Relaxed structures: Ba0.5Sr0.5HfO3/Sr0.5Pb0.5HfO3 on Sr0.5Pb0.5HfO3(001)

Each layer is strained to the substrate's lattice, and an alloy is one ordered cell. In a superlattice, the layers' middles were held while the interfaces relaxed.

Bulk Ba0.5Sr0.5HfO3, strained in its (001) plane, started from a⁻a⁻c⁺ tilts (Ba0.5Sr0.5HfO3), relaxed in r2SCAN:
{"group": "P2_1/m", "cell": {"a": 5.797, "b": 8.315, "c": 5.797, "beta": 90.0}, "sites": [["Ba", "2e", 0.4938, 0.25, 0.0062], ["Hf", "2a", 0, 0, 0], ["Hf", "2d", 0.5, 0, 0.5], ["O", "2e", 0.0257, 0.75, 0.0385], ["O", "2e", 0.4611, 0.75, 0.4747], ["O", "4f", 0.2229, 0.0319, 0.2771], ["O", "4f", 0.2715, 0.0002, 0.7715], ["Sr", "2e", 0.0073, 0.75, 0.4925]]}

Bulk Ba0.5Sr0.5HfO3, strained in its (001) plane, started from a⁻a⁻c⁻ tilts (Ba0.5Sr0.5HfO3), relaxed in r2SCAN:
{"group": "P2/c", "cell": {"a": 5.797, "b": 5.797, "c": 8.353, "beta": 90.07}, "sites": [["Ba", "2f", 0.5, 0.4999, 0.75], ["Hf", "2c", 0, 0.5, 0], ["Hf", "2d", 0.5, 0, 0], ["O", "2e", 0, 0.4864, 0.25], ["O", "2f", 0.5, 0.0089, 0.25], ["O", "4g", 0.2095, 0.2095, 0.5055], ["O", "4g", 0.2838, 0.2839, 0.9955], ["Sr", "2e", 0, 0.0035, 0.25]]}

A superlattice of the two layers (5 Ba, 24 Hf, 72 O, 6 Pb and 13 Sr atoms), relaxed in r2SCAN:
120
Lattice="5.797 0 0 0 5.797 0 0 0 49.4968" pbc="T T T"
Hf 5.795 0.001 -0.002
Hf 2.92 2.909 0.007
O 4.191 1.281 0.111
O 4.566 4.146 0.333
O 0.199 0.171 2.083
Sr 0.013 2.808 2.127
O 2.614 2.818 2.081
Ba 2.924 5.752 2.08
O 4.484 4.201 3.905
O 4.241 1.344 4.101
Hf 2.887 2.898 4.162
O 1.555 4.455 4.221
Hf 5.795 5.784 4.16
O 1.301 1.589 4.426
Ba 2.866 0.036 6.238
Sr 5.758 2.942 6.24
O 3.135 3.027 6.238
O 5.629 5.589 6.24
O 1.292 1.606 8.05
Hf 0 0 8.315
O 4.223 1.324 8.317
Hf 2.898 2.898 8.315
O 1.574 4.473 8.314
O 4.505 4.191 8.581
O 0.149 0.223 10.394
O 2.673 2.752 10.394
Sr 0.042 2.855 10.394
Ba 2.934 5.761 10.394
O 4.505 4.191 12.207
Hf 0 0 12.473
O 4.223 1.324 12.471
Hf 2.898 2.898 12.473
O 1.574 4.473 12.475
O 1.292 1.606 12.738
Ba 2.863 0.036 14.552
Sr 5.755 2.942 14.552
O 3.124 3.045 14.552
O 5.648 5.574 14.552
O 1.294 1.599 16.368
Hf 2.887 2.9 16.635
O 1.568 4.468 16.587
Hf 0.001 5.785 16.636
O 4.233 1.336 16.686
O 4.494 4.194 16.892
O 0.202 0.171 18.717
Sr 0.014 2.817 18.681
O 2.617 2.819 18.72
Ba 2.93 5.75 18.723
O 4.568 4.146 20.497
O 4.196 1.285 20.689
Hf 0.003 0.013 20.806
Hf 2.924 2.908 20.803
O 1.636 4.523 21.008
O 1.305 1.611 21.076
Sr 2.887 0.124 22.849
O 3.271 2.91 22.847
Sr 0.021 3.044 22.816
O 5.44 5.65 22.848
O 1.283 1.609 24.546
O 1.627 4.524 24.622
Hf 0.007 0.035 24.888
Hf 2.884 2.897 24.884
O 4.121 1.22 25.095
O 4.528 4.161 25.172
O 2.557 2.967 26.946
Pb 5.753 3.032 26.938
O 0.373 5.718 26.947
Sr 2.924 5.681 26.944
O 4.502 4.19 28.689
O 4.136 1.236 28.763
Hf 5.794 0.032 29.007
Hf 2.896 2.895 29.004
O 1.312 1.583 29.319
O 1.628 4.522 29.272
Sr 2.871 0.125 31.053
O 3.288 2.866 31.057
Pb 0.041 3.03 31.051
O 5.408 5.688 31.055
O 1.295 1.605 32.781
O 1.647 4.544 32.855
Hf 0 0 33.109
Hf 2.898 2.898 33.109
O 4.15 1.253 33.363
O 4.502 4.192 33.438
O 0.391 0.072 35.158
Pb 5.75 2.822 35.158
O 2.515 2.939 35.158
Sr 2.923 5.671 35.158
O 4.502 4.192 36.878
O 4.15 1.253 36.952
Hf 0 0 37.206
Hf 2.898 2.898 37.206
O 1.295 1.605 37.535
O 1.647 4.544 37.46
Sr 2.874 0.126 39.255
O 3.282 2.858 39.255
Pb 0.047 2.975 39.255
O 5.406 5.725 39.255
O 1.299 1.6 40.971
O 1.644 4.54 41.05
Hf 5.796 0.008 41.301
Hf 2.897 2.897 41.302
O 4.146 1.249 41.552
O 4.503 4.19 41.631
O 0.381 0.045 43.35
O 2.532 2.934 43.352
Pb 5.738 2.879 43.356
Sr 2.923 5.676 43.36
O 4.521 4.177 45.073
O 4.143 1.242 45.194
Hf 0.011 0.011 45.394
Hf 2.884 2.901 45.401
O 1.666 4.56 45.622
O 1.302 1.6 45.734
Sr 2.879 0.123 47.445
O 5.444 5.637 47.449
O 3.265 2.933 47.451
Pb 5.782 3.021 47.489
O 1.313 1.602 49.252
O 1.661 4.547 49.326
